Relaxed structures: Rb2ZnS2

In Rb2ZnS2, every Rb atom was replaced by K, Cs or Tl. Each began in the structure of Rb2ZnS2, and the atoms and the lattice relaxed within its symmetry.

Rb2ZnS2 (Ibam), relaxed in PBEsol (GPAW):
{"group": "Ibam", "cell": {"a": 6.878, "b": 13.074, "c": 6.236}, "sites": [["Rb", "8j", 0.1686, 0.3538, 0.5], ["S", "8j", 0.1802, 0.0984, 0.5], ["Zn", "4a", 0, 0, 0.25]]}

K2ZnS2 (Ibam), relaxed in r2SCAN (VASP):
{"group": "Ibam", "cell": {"a": 6.699, "b": 12.656, "c": 6.171}, "sites": [["K", "8j", 0.168, 0.3543, 0.5], ["S", "8j", 0.1883, 0.1021, 0.5], ["Zn", "4a", 0, 0, 0.25]]}

K2ZnS2 (Ibam), relaxed in PBEsol (GPAW):
{"group": "Ibam", "cell": {"a": 6.645, "b": 12.523, "c": 6.128}, "sites": [["K", "8j", 0.1684, 0.3547, 0.5], ["S", "8j", 0.1893, 0.1027, 0.5], ["Zn", "4a", 0, 0, 0.25]]}

Cs2ZnS2 (Ibam), relaxed in r2SCAN (VASP):
{"group": "Ibam", "cell": {"a": 7.272, "b": 13.926, "c": 6.391}, "sites": [["Cs", "8j", 0.1681, 0.3516, 0.5], ["S", "8j", 0.1696, 0.0922, 0.5], ["Zn", "4a", 0, 0, 0.25]]}

Cs2ZnS2 (Ibam), relaxed in PBEsol (GPAW):
{"group": "Ibam", "cell": {"a": 7.152, "b": 13.737, "c": 6.326}, "sites": [["Cs", "8j", 0.1702, 0.3524, 0.5], ["S", "8j", 0.1717, 0.0931, 0.5], ["Zn", "4a", 0, 0, 0.25]]}

Tl2ZnS2 (Ibam), relaxed in PBEsol (GPAW):
{"group": "Ibam", "cell": {"a": 6.553, "b": 12.517, "c": 6.077}, "sites": [["S", "8j", 0.1925, 0.1025, 0.5], ["Tl", "8j", 0.1587, 0.3521, 0.5], ["Zn", "4a", 0, 0, 0.25]]}

Cs2ZnS2 (Ibam), held on the lattice of Rb2ZnS2, relaxed in r2SCAN (VASP):
{"group": "Ibam", "cell": {"a": 6.956, "b": 13.217, "c": 6.281}, "sites": [["Cs", "8j", 0.1598, 0.3495, 0.5], ["S", "8j", 0.1757, 0.0951, 0.5], ["Zn", "4a", 0, 0, 0.25]]}

Cs2ZnS2 (Ibam), held on the lattice of Rb2ZnS2, relaxed in PBEsol (GPAW):
{"group": "Ibam", "cell": {"a": 6.879, "b": 13.074, "c": 6.236}, "sites": [["Cs", "8j", 0.1615, 0.3506, 0.5], ["S", "8j", 0.1772, 0.096, 0.5], ["Zn", "4a", 0, 0, 0.25]]}
